Relaxed structures from a DFT study of the perfect screw dislocation in ZnTe (F-43m)

They can include metastable forms and reference structures, such as a clean host or a free molecule. Learned potentials proposed many of the starting structures, and made any amorphous part.

A clean dipole's atoms and cell (144 Te and 144 Zn atoms), relaxed in r2SCAN:
288
Lattice="22.9778 -21.1902 2.1564 22.2194 21.1902 -2.1638 0 0 8.6483" pbc="T T T"
Te 13.362 10.098 -0.94
Zn 30.918 11.086 -0.846
Zn 28.401 7.568 -0.746
Te 28.405 10.215 -0.673
Zn 15.862 10.962 -0.676
Te 18.389 6.565 -0.648
Te 25.906 6.667 -0.609
Zn 20.879 7.475 -0.576
Te 15.852 13.6 -0.567
Te 20.876 10.124 -0.55
Zn 23.364 11.034 -0.54
Te 23.339 13.682 -0.389
Zn 18.327 14.512 -0.395
Zn 25.824 14.592 -0.438
Te 18.269 17.153 -0.106
Te 25.688 17.238 -0.11
Zn 20.723 18.087 -0.053
Zn 9.423 -2.832 0.307
Te 2.114 -0.42 0.282
Zn 42.292 0.405 0.343
Te 39.817 -0.524 0.432
Zn 4.578 0.516 0.377
Te 4.572 3.154 0.563
Te 9.606 -0.271 0.697
Zn 37.244 3.911 0.728
Zn 34.777 0.403 0.839
Zn 7.058 4.058 0.769
Te 37.227 6.56 0.848
Te 7.067 6.695 0.782
Te 33.978 -4.023 0.864
Zn 11.239 -6.615 1.025
Te 34.729 3.055 0.953
Zn 9.586 7.525 1.016
Zn 33.837 -6.615 1.142
Te 12.13 3.055 1.218
Zn 32.184 7.525 1.157
Zn 12.104 10.996 1.187
Te 11.38 -4.024 1.303
Zn 12.179 0.403 1.331
Te 14.628 6.56 1.322
Te 32.18 10.174 1.269
Zn 14.645 3.911 1.441
Zn 29.657 4.058 1.404
Te 29.666 6.695 1.391
Te 8.709 -7.446 1.493
Te 32.205 -0.271 1.476
Zn 17.128 7.441 1.497
Te 17.124 10.086 1.497
Zn 27.129 11.073 1.518
Te 19.667 3.053 1.633
Te 27.171 3.154 1.611
Te 22.147 6.616 1.591
Zn 24.637 7.526 1.562
Te 24.634 10.174 1.607
Zn 19.612 10.991 1.615
Te 17.218 -0.524 1.736
Zn 22.152 3.968 1.667
Te 27.107 13.726 1.683
Zn 19.693 0.406 1.825
Zn 27.177 0.515 1.796
Te 19.591 13.636 1.755
Zn 22.068 14.555 1.798
Zn 32.022 -2.832 1.865
Te 24.713 -0.42 1.891
Zn 5.905 -2.986 2.046
Zn 36.155 -3.211 2.087
Te 21.978 17.198 2.078
Zn 24.433 18.136 2.09
Zn 24.813 -3.054 2.243
Te 14.947 -4.081 2.345
Te 22.358 -3.992 2.255
Te 29.76 -3.939 2.345
Zn 17.391 -3.15 2.253
Zn 22.448 -6.635 2.535
Te 43.573 -0.468 2.467
Te 5.846 -0.371 2.525
Zn 0.847 0.461 2.469
Te 19.97 -7.554 2.579
Te 27.486 -7.464 2.649
Te 20.046 -18.138 2.699
Zn 22.532 -17.222 2.664
Te 22.526 -14.575 2.741
Te 25.013 -11.016 2.725
Zn 19.991 -10.199 2.718
Zn 14.969 -6.697 2.748
Zn 38.51 0.345 2.659
Zn 17.507 -13.749 2.836
Zn 25.017 -13.664 2.769
Te 17.503 -11.104 2.837
Zn 27.508 -10.117 2.813
Zn 29.999 -6.609 2.766
Zn 8.295 0.575 2.829
Te 36.025 -0.58 2.887
Te 38.499 3.007 2.85
Te 8.333 3.197 2.956
Zn 35.968 7.456 3.043
Te 32.559 -11.016 3.06
Zn 12.483 -10.194 3.148
Te 12.479 -7.563 3.155
Zn 33.463 3.97 3.172
Te 10.852 6.619 3.221
Te 35.078 -7.563 3.336
Zn 10.865 3.97 3.324
Te 33.451 6.619 3.275
Te 13.362 10.098 3.384
Te 30.931 3.197 3.541
Zn 13.369 7.456 3.451
Zn 30.918 11.086 3.478
Te 13.426 -0.58 3.607
Te 15.9 3.008 3.643
Zn 28.401 7.568 3.579
Zn 15.862 10.962 3.648
Zn 37.567 -6.697 3.743
Zn 7.4 -6.609 3.728
Zn 30.894 0.575 3.668
Te 18.389 6.565 3.676
Te 25.906 6.667 3.715
Zn 20.879 7.475 3.748
Te 28.405 10.215 3.651
Zn 15.912 0.346 3.834
Te 23.421 3.104 3.842
Zn 18.393 3.915 3.77
Zn 25.905 4.021 3.775
Te 20.876 10.124 3.774
Zn 23.364 11.034 3.784
Te 15.852 13.6 3.757
Te 23.339 13.682 3.935
Zn 18.327 14.512 3.929
Zn 25.824 14.592 3.886
Te 20.975 -0.468 4.024
Te 28.444 -0.371 3.972
Zn 23.446 0.461 4.029
Te 37.546 -4.081 4.147
Te 7.16 -3.939 4.152
Zn 39.989 -3.15 4.238
Te 18.269 17.153 4.218
Te 25.688 17.238 4.214
Zn 20.723 18.087 4.272
Te 18.649 -4.037 4.44
Te 26.068 -3.952 4.443
Zn 13.557 -3.21 4.404
Zn 21.102 -3.103 4.387
Zn 28.504 -2.986 4.45
Zn 9.423 -2.832 4.631
Te 2.114 -0.42 4.607
Te 23.718 -7.508 4.722
Zn 18.706 -6.678 4.729
Zn 42.291 0.405 4.667
Zn 4.578 0.516 4.701
Te 23.8 -18.086 4.814
Zn 26.203 -6.598 4.77
Te 39.817 -0.524 4.756
Zn 18.772 -17.275 4.887
Zn 26.284 -17.169 4.88
Te 26.285 -14.523 4.94
Zn 21.259 -13.715 4.908
Te 21.255 -11.066 4.882
Zn 23.743 -10.156 4.872
Te 16.231 -7.591 4.902
Te 4.572 3.154 4.887
Te 18.768 -14.625 4.981
Te 28.784 -10.975 5.004
Zn 16.242 -10.229 5.01
Te 31.308 -7.446 5.001
Te 9.606 -0.271 5.021
Zn 28.78 -13.622 5.075
Zn 37.244 3.911 5.053
Zn 7.058 4.058 5.093
Te 7.067 6.695 5.106
Zn 31.297 -10.104 5.175
Te 33.978 -4.023 5.188
Zn 34.777 0.403 5.163
Te 37.227 6.56 5.172
Te 13.742 -11.093 5.274
Zn 11.239 -6.615 5.349
Te 34.729 3.055 5.277
Zn 9.586 7.525 5.34
Zn 33.838 -6.615 5.467
Te 12.13 3.055 5.542
Zn 32.184 7.525 5.481
Zn 12.104 10.996 5.511
Te 11.38 -4.024 5.627
Te 14.628 6.56 5.646
Te 32.18 10.174 5.593
Zn 12.179 0.403 5.655
Zn 29.657 4.058 5.728
Te 29.666 6.695 5.716
Te 8.709 -7.446 5.817
Te 32.205 -0.271 5.8
Zn 14.645 3.911 5.765
Zn 17.128 7.441 5.821
Te 17.124 10.086 5.821
Zn 27.129 11.073 5.842
Te 27.171 3.154 5.935
Te 22.147 6.616 5.915
Zn 24.637 7.526 5.886
Te 24.634 10.174 5.931
Zn 19.612 10.991 5.939
Te 19.667 3.053 5.957
Zn 22.152 3.968 5.992
Te 27.107 13.726 6.007
Te 17.218 -0.524 6.06
Zn 19.693 0.406 6.149
Zn 27.177 0.515 6.12
Te 19.591 13.636 6.079
Zn 22.068 14.555 6.122
Zn 32.022 -2.832 6.189
Te 24.713 -0.42 6.215
Zn 36.155 -3.211 6.411
Zn 5.905 -2.986 6.371
Te 21.978 17.198 6.403
Zn 24.433 18.136 6.414
Te 22.358 -3.992 6.579
Zn 17.391 -3.15 6.577
Zn 24.813 -3.054 6.567
Te 14.947 -4.081 6.669
Te 29.76 -3.939 6.669
Te 43.573 -0.468 6.792
Te 5.846 -0.371 6.849
Zn 0.847 0.461 6.793
Te 19.97 -7.554 6.903
Zn 22.448 -6.635 6.859
Te 20.046 -18.138 7.023
Zn 22.532 -17.222 6.988
Te 25.013 -11.016 7.049
Zn 19.991 -10.199 7.042
Te 27.486 -7.464 6.973
Zn 38.51 0.345 6.983
Te 22.526 -14.575 7.065
Zn 25.017 -13.664 7.093
Zn 27.508 -10.117 7.137
Zn 14.969 -6.697 7.072
Zn 29.999 -6.609 7.09
Zn 17.507 -13.749 7.16
Te 17.503 -11.104 7.161
Te 36.025 -0.58 7.211
Zn 8.295 0.575 7.153
Te 38.499 3.007 7.174
Te 8.333 3.197 7.28
Te 32.559 -11.016 7.384
Zn 35.968 7.456 7.368
Zn 12.483 -10.194 7.472
Te 12.479 -7.563 7.48
Zn 33.463 3.97 7.496
Te 10.852 6.619 7.546
Zn 10.865 3.97 7.648
Te 33.451 6.619 7.599
Te 35.078 -7.563 7.66
Zn 13.369 7.456 7.775
Te 13.426 -0.58 7.931
Te 30.931 3.197 7.865
Zn 30.894 0.575 7.992
Te 15.9 3.008 7.967
Zn 37.568 -6.697 8.067
Zn 7.4 -6.609 8.053
Zn 18.393 3.915 8.094
Zn 25.905 4.021 8.099
Zn 15.912 0.346 8.158
Te 23.421 3.104 8.166
Te 20.975 -0.468 8.348
Te 28.444 -0.371 8.296
Zn 23.446 0.461 8.353
Te 37.546 -4.081 8.471
Te 7.16 -3.939 8.476
Zn 39.99 -3.15 8.562
Zn 13.557 -3.21 8.729
Zn 21.102 -3.103 8.711
Te 18.649 -4.037 8.765
Te 26.068 -3.952 8.768
Zn 28.504 -2.986 8.774
Te 23.718 -7.508 9.046
Te 23.8 -18.086 9.138
Zn 18.706 -6.678 9.053
Zn 26.203 -6.598 9.094
Zn 18.772 -17.275 9.211
Zn 26.284 -17.169 9.204
Zn 21.259 -13.715 9.232
Te 21.255 -11.066 9.206
Zn 23.743 -10.156 9.196
Te 16.231 -7.591 9.226
Te 18.768 -14.625 9.305
Te 26.285 -14.523 9.264
Te 28.784 -10.975 9.328
Zn 16.242 -10.229 9.334
Te 31.308 -7.446 9.325
Zn 28.78 -13.622 9.4
Zn 31.297 -10.104 9.5
Te 13.742 -11.093 9.599
